Relaxed surfaces of Ca6Sn2NCl (Fm-3m)

Miller indices refer to the conventional cell with roughly a = 10.1 Å. A slab's termination, or an adsorbate's site, needn't be the most stable one. Unless it was free, the lattice is the bulk crystal's, which may come from another functional.

A (111) slab (36 Ca, 6 Cl, 6 N and 12 Sn atoms), relaxed in r2SCAN with the first 38 atoms held:
60
Lattice="7.1635 0 0 0 12.4075 0 0 0 32.5669" pbc="T T F"
Ca 1.659 0.958 11.789
Ca 5.504 0.958 11.789
Ca 3.582 4.288 11.789
Ca 1.922 7.162 11.789
Ca 5.241 7.162 11.789
Ca 0 10.491 11.789
Sn 0 4.136 11.897
Sn 3.582 10.34 11.897
Cl 3.582 2.068 13.359
Cl 0 8.272 13.359
Sn 0 0 14.821
Sn 3.582 6.204 14.821
Ca 1.659 3.178 14.929
Ca 5.504 3.178 14.929
Ca 0 6.052 14.929
Ca 1.922 9.382 14.929
Ca 5.241 9.382 14.929
Ca 3.582 12.256 14.929
N 0 4.136 16.283
N 3.582 10.34 16.283
Ca 0 2.22 17.638
Ca 1.659 5.094 17.638
Ca 5.504 5.094 17.638
Ca 3.582 8.424 17.638
Ca 1.922 11.298 17.638
Ca 5.241 11.298 17.638
Sn 3.582 2.068 17.746
Sn 0 8.272 17.746
Cl 0 0 19.208
Cl 3.582 6.204 19.208
Sn 0 4.136 20.67
Sn 3.582 10.34 20.67
Ca 1.922 1.11 20.778
Ca 5.241 1.11 20.778
Ca 3.582 3.984 20.778
Ca 1.659 7.314 20.778
Ca 5.504 7.314 20.778
Ca 0 10.188 20.778
Cl 0 4.139 7.331
Ca 0 2.061 9.107
Ca 1.801 5.158 9.103
Ca 5.362 5.158 9.103
Sn 3.582 1.978 9.237
Ca 3.582 8.222 9.164
Sn 0 8.359 9.188
Ca 1.752 11.416 9.173
Ca 5.411 11.416 9.173
N 3.582 6.209 10.335
N 0 12.405 10.357
N 3.582 2.062 22.232
N 0 8.274 22.209
Sn 3.582 6.294 23.33
Ca 3.582 0.05 23.403
Ca 1.752 9.263 23.394
Ca 5.411 9.263 23.394
Sn 0 12.32 23.378
Ca 1.801 3.114 23.464
Ca 5.362 3.114 23.464
Ca 0 6.21 23.46
Cl 0 4.132 25.236

A (111) slab (18 Ca, 3 Cl, 3 N and 6 Sn atoms), relaxed in r2SCAN with the first 15 atoms held:
30
Lattice="7.1635 0 0 -3.5817 6.2038 0 0 0 31.1046" pbc="T T F"
Cl 3.582 2.068 11.897
Sn 0 0 13.359
Ca -1.659 3.178 13.466
Ca 1.659 3.178 13.466
Ca 0 6.052 13.466
N 0 4.136 14.821
Ca 0 2.22 16.176
Ca -1.659 5.094 16.176
Ca 1.659 5.094 16.176
Sn 3.582 2.068 16.283
Cl 0 0 17.746
Sn 0 4.136 19.208
Ca 1.922 1.11 19.315
Ca 5.241 1.11 19.315
Ca 3.582 3.984 19.315
Ca 0 2.033 7.663
Sn 3.582 2.068 7.677
Ca -1.821 5.187 7.663
Ca 1.821 5.187 7.663
N 0 0 8.866
Ca 1.658 0.957 10.322
Ca 5.505 0.957 10.322
Ca 3.582 4.289 10.322
Sn 0 4.136 10.374
N 3.582 2.068 20.748
Sn 0 0 21.799
Ca 3.582 0.011 21.981
Ca 1.8 3.097 21.981
Ca 5.363 3.097 21.981
Cl 0 4.136 23.751

A (110) slab (18 Ca, 3 Cl, 3 N and 6 Sn atoms), relaxed in r2SCAN with the first 14 atoms held:
30
Lattice="7.1635 0 0 0 10.1307 0 0 0 25.5023" pbc="T T F"
Ca 1.659 0 10.829
Ca 5.504 0 10.829
Ca 1.922 5.065 11.092
Ca 5.241 5.065 11.092
Cl 3.582 0 12.751
Sn 0 2.533 12.751
Ca 3.582 2.719 12.751
N 3.582 5.065 12.751
Ca 3.582 7.412 12.751
Sn 0 7.598 12.751
Ca 1.922 5.065 14.411
Ca 5.241 5.065 14.411
Ca 1.659 0 14.673
Ca 5.504 0 14.673
Ca 1.892 0 7.723
Ca 5.272 0 7.723
N 0 0 9.044
Cl 0 5.065 8.987
Sn 3.582 2.329 9.338
Ca 0 2.416 9.336
Ca 0 7.714 9.336
Sn 3.582 7.801 9.338
Sn 3.582 2.329 16.165
Ca 0 2.416 16.166
Ca 0 7.714 16.166
Sn 3.582 7.801 16.165
N 0 0 16.459
Cl 0 5.065 16.516
Ca 1.892 0 17.779
Ca 5.272 0 17.779

A (331) slab (30 Ca, 5 Cl, 5 N and 10 Sn atoms), relaxed in r2SCAN with the first 19 atoms held:
50
Lattice="7.1635 0 0 3.5817 15.6125 0 0 0 27.5468" pbc="T T F"
Sn 7.163 4.93 12.03
Ca 3.582 5.111 11.988
Ca 5.504 12.767 12.158
Ca 8.823 12.767 12.158
Cl 3.582 2.465 12.611
Ca 1.922 7.776 13.064
Ca 5.241 7.776 13.064
Sn 0 0 13.192
Ca 7.163 15.431 13.235
N 7.163 13.147 13.773
Ca 7.163 10.863 14.312
Sn 3.582 10.682 14.354
Ca 1.659 2.906 14.482
Ca 5.504 2.906 14.482
Cl 7.163 8.217 14.935
Ca 5.504 13.528 15.389
Ca 8.823 13.528 15.389
Sn 3.582 5.752 15.517
Ca 7.163 5.571 15.559
Ca 1.901 1.409 7.787
Ca 5.263 1.409 7.787
Sn 3.582 4.15 8.685
Ca 7.163 4.082 8.771
N 7.163 1.719 9.055
Sn 7.163 15.135 9.789
Ca 1.816 7.04 9.906
Ca 5.347 7.04 9.906
Ca 3.582 14.985 9.87
Cl 3.582 12.316 10.104
Ca 1.631 2.069 10.864
Ca 5.532 2.069 10.864
Sn 7.163 9.638 11.079
Ca 3.582 9.811 11.106
N 3.582 7.419 11.385
N 7.163 3.254 16.157
Sn 3.582 0.975 16.348
Ca 7.163 0.883 16.448
Ca 5.217 8.555 16.716
Ca 9.11 8.555 16.716
Cl 3.582 13.974 17.425
Ca 3.582 11.296 17.645
Ca 1.793 3.655 17.688
Ca 5.37 3.655 17.688
Sn 7.163 11.197 17.679
N 3.582 8.993 18.498
Sn 7.163 6.632 18.778
Ca 3.582 6.555 18.873
Cl 3.582 3.991 19.74
Ca 5.495 9.311 19.726
Ca 8.832 9.311 19.726

A (311) slab (48 Ca, 8 Cl, 8 N and 16 Sn atoms), relaxed in r2SCAN with the first 22 atoms held:
80
Lattice="12.4075 0 0 4.1358 13.717 0 0 0 27.2381" pbc="T T F"
N 0 0 12.092
N 2.068 6.859 12.092
Ca 1.916 1.155 12.799
Ca 3.026 4.836 12.799
Ca 3.984 8.014 12.799
Ca 5.094 11.695 12.799
Sn 8.272 1.247 12.855
Sn 10.34 8.106 12.855
Ca 9.23 4.699 13.024
Ca 11.298 11.558 13.024
Cl 4.136 2.494 13.619
Cl 6.204 9.353 13.619
Ca 11.449 0.289 14.214
Ca 13.517 7.147 14.214
Ca 5.246 0.152 14.439
Sn 12.408 3.741 14.383
Ca 6.356 3.833 14.439
Ca 7.314 7.01 14.439
Sn 14.475 10.6 14.383
Ca 8.424 10.691 14.439
N 8.272 4.988 15.146
N 10.34 11.847 15.146
Cl 4.395 6.158 7.356
Ca 14.529 11.199 8.119
Ca 12.156 3.75 8.208
Sn 10.329 0.689 8.566
Sn 12.223 7.284 8.623
Ca 4.069 0.817 8.673
Ca 7.066 10.821 8.681
Ca 4.993 3.961 8.826
Ca 6.078 7.693 8.834
Ca 10.234 9.724 9.089
N 6.03 1.897 9.186
N 8.094 8.825 9.171
Ca 11.367 13.626 9.324
Ca 8.119 2.85 9.69
Ca 2.755 6.596 9.7
Ca 9.235 6.825 9.769
Ca 4.88 13.523 9.851
Sn 2.146 3.043 10.084
Sn 4.22 10.021 10.065
Cl 12.363 11.21 10.272
Cl 10.31 4.348 10.409
Ca 13.449 8.871 11.334
Sn 8.241 12.504 11.327
Ca 5.443 1.951 11.363
Sn 6.302 5.586 11.354
Ca 7.635 9.165 11.353
Ca 11.387 2.038 11.473
Ca 12.519 5.674 11.468
Ca 14.535 12.582 11.472
Ca 10.228 6.173 15.77
Ca 11.36 9.808 15.765
Ca 12.348 12.982 15.766
Ca 2.704 2.681 15.885
Ca 9.298 2.976 15.904
Sn 4.037 6.26 15.885
Ca 4.897 9.895 15.875
Sn 6.235 13.06 15.911
Cl 12.437 7.499 16.829
Cl 10.384 0.637 16.967
Sn 6.12 1.826 17.173
Sn 8.193 8.804 17.154
Ca 9.596 12.041 17.387
Ca 13.512 5.021 17.469
Ca 7.585 5.251 17.538
Ca 14.628 8.996 17.548
Ca 15.516 11.938 17.914
Ca 12.514 2.122 18.149
N 2.246 3.022 18.067
N 4.31 9.95 18.052
Ca 4.262 4.154 18.404
Ca 5.347 7.886 18.412
Ca 3.274 1.025 18.557
Sn 10.524 4.562 18.615
Ca 6.271 11.029 18.565
Sn 12.419 11.157 18.672
Ca 10.591 8.096 19.03
Ca 8.219 0.647 19.119
Cl 5.944 5.689 19.882
